Relaxed structures: Sc2SnS4

The amount of N in Sc2SnS4 was varied, by putting it in place of one S atom (next to 4 Sc and 2 Sn) in cells of 28, 14 and 7 atoms. In each cell the atoms and the lattice relaxed.

Sc2SnS4 (P4/mmm), relaxed in PBEsol (Quantum ESPRESSO):
{"group": "P4/mmm", "cell": {"a": 5.238, "c": 5.269}, "sites": [["S", "1a", 0, 0, 0], ["S", "1c", 0.5, 0.5, 0], ["S", "2e", 0, 0.5, 0.5], ["Sc", "2f", 0, 0.5, 0], ["Sn", "1d", 0.5, 0.5, 0.5]]}

N substituting for S (next to 4 Sc and 2 Sn) in Sc2SnS4 (P4/mmm), 6.25% N, relaxed in r2SCAN (VASP):
{"group": "I4/mmm", "cell": {"a": 10.461, "c": 10.531}, "sites": [["N", "2b", 0, 0, 0.5], ["S", "2a", 0, 0, 0], ["S", "4c", 0, 0.5, 0], ["S", "8h", 0.2475, 0.2475, 0.5], ["S", "16n", 0, 0.2499, 0.2498], ["Sc", "8i", 0, 0.2504, 0], ["Sc", "8j", 0, 0.2291, 0.5], ["Sn", "4d", 0, 0.5, 0.25], ["Sn", "4e", 0, 0, 0.2709]]}

N substituting for S (next to 4 Sc and 2 Sn) in Sc2SnS4 (P4/mmm), 6.25% N, relaxed in PBEsol (Quantum ESPRESSO):
{"group": "I4/mmm", "cell": {"a": 10.34, "c": 10.436}, "sites": [["N", "2b", 0, 0, 0.5], ["S", "2a", 0, 0, 0], ["S", "4c", 0, 0.5, 0], ["S", "8h", 0.2474, 0.2474, 0.5], ["S", "16n", 0, 0.2499, 0.2496], ["Sc", "8i", 0, 0.2506, 0], ["Sc", "8j", 0, 0.2288, 0.5], ["Sn", "4d", 0, 0.5, 0.25], ["Sn", "4e", 0, 0, 0.2712]]}

N substituting for S (next to 4 Sc and 2 Sn) in Sc2SnS4 (P4/mmm), 12.5% N, relaxed in r2SCAN (VASP):
{"group": "I4/mmm", "cell": {"a": 7.297, "c": 10.394}, "sites": [["N", "2a", 0, 0, 0], ["S", "2b", 0, 0, 0.5], ["S", "4c", 0, 0.5, 0], ["S", "8f", 0.25, 0.25, 0.25], ["Sc", "8h", 0.2355, 0.2355, 0], ["Sn", "4e", 0, 0, 0.231]]}

N substituting for S (next to 4 Sc and 2 Sn) in Sc2SnS4 (P4/mmm), 12.5% N, relaxed in PBEsol (Quantum ESPRESSO):
{"group": "I4/mmm", "cell": {"a": 7.214, "c": 10.3}, "sites": [["N", "2a", 0, 0, 0], ["S", "2b", 0, 0, 0.5], ["S", "4c", 0, 0.5, 0], ["S", "8f", 0.25, 0.25, 0.25], ["Sc", "8h", 0.2353, 0.2353, 0], ["Sn", "4e", 0, 0, 0.2295]]}

N substituting for S (next to 4 Sc and 2 Sn) in Sc2SnS4 (P4/mmm), 25% N, relaxed in r2SCAN (VASP):
7
Lattice="5.1396 0.0162 -0.0236 0.0162 5.1396 -0.0236 -0.0237 -0.0237 5.2051" pbc="T T T"
S 2.56 5.127 2.531
S 0.025 2.506 2.555
Sn 2.601 2.563 2.829
N 2.826 2.788 4.982
Sc 4.878 2.549 5.149
Sc 2.586 4.841 5.149
S 0.019 5.105 5.153

N substituting for S (next to 4 Sc and 2 Sn) in Sc2SnS4 (P4/mmm), 25% N, relaxed in PBEsol (Quantum ESPRESSO):
7
Lattice="5.0945 0.0126 -0.0103 0.0126 5.0945 -0.0103 -0.0103 -0.0103 5.1395" pbc="T T T"
S 2.505 0.003 2.527
S 0.04 2.468 2.527
Sn 2.599 2.562 2.789
N 2.812 2.775 4.962
Sc 4.851 2.535 5.101
Sc 2.572 4.814 5.101
S 0.022 5.067 5.097
